Relaxed point defects in InGaAs2 (I-42d)

Each is one defect in a periodic cell, named by the atoms that it adds and removes. Nearby atoms may have rearranged, and its site needn't be the most stable one. Unless it was free, the lattice is the bulk crystal's, which may come from another functional.

One In vacancy (As32Ga16In15, net moment 1.2 μB), relaxed in r2SCAN:
63
Lattice="-11.7985 0 0 0 -11.7985 0 17.6977 17.6977 11.7029" pbc="T T T"
Ga -8.891 -8.897 0.026
In -5.899 -5.899 0
In 0 -5.899 0.003
Ga -2.907 -2.902 0.026
As -1.494 -1.323 1.266
As 1.494 1.323 1.266
As -7.535 -7.385 1.466
As -1.622 -7.385 1.467
As -4.263 -4.413 1.466
As 1.622 -4.413 1.467
As -7.529 -1.477 1.462
As -4.27 1.477 1.462
In -0.048 -2.87 2.834
Ga -2.89 -0.045 2.848
Ga 2.89 0.045 2.848
In 0.048 2.87 2.834
Ga -2.937 -5.897 2.928
Ga 2.937 -5.901 2.928
In -5.901 -2.943 2.928
In -5.898 2.943 2.928
As 4.424 -4.58 4.391
As -1.458 -4.543 4.371
As -4.4 -1.32 4.377
As 1.473 -1.321 4.36
As -1.473 1.321 4.36
As 4.4 1.32 4.377
As 1.458 4.543 4.371
As -4.424 4.58 4.391
In 2.94 -2.944 5.842
Ga 0 0 5.829
In -2.94 2.944 5.842
Ga 5.899 0 5.851
In 2.955 2.96 5.861
Ga 0 5.899 5.851
Ga 5.899 5.899 5.873
In 8.843 8.839 5.861
As 1.32 1.475 7.312
As 7.22 1.499 7.326
As 4.578 4.426 7.342
As 10.442 4.441 7.332
As 1.356 7.358 7.332
As 7.22 7.372 7.342
As 4.579 10.3 7.326
As 10.479 10.324 7.312
Ga 11.796 2.963 8.775
Ga 11.801 8.836 8.775
In 2.956 11.8 8.775
In 8.842 11.797 8.775
Ga 5.944 3.009 8.854
In 3.029 5.947 8.869
In 8.769 5.852 8.869
Ga 5.855 8.789 8.854
As 13.284 4.277 10.236
As 10.313 7.522 10.236
As 7.376 10.169 10.241
As 13.285 10.163 10.237
As 4.422 13.428 10.241
As 10.312 13.434 10.237
As 7.223 4.405 10.437
As 4.576 7.394 10.437
In 11.798 5.899 11.7
Ga 14.796 8.806 11.677
Ga 8.801 14.79 11.677
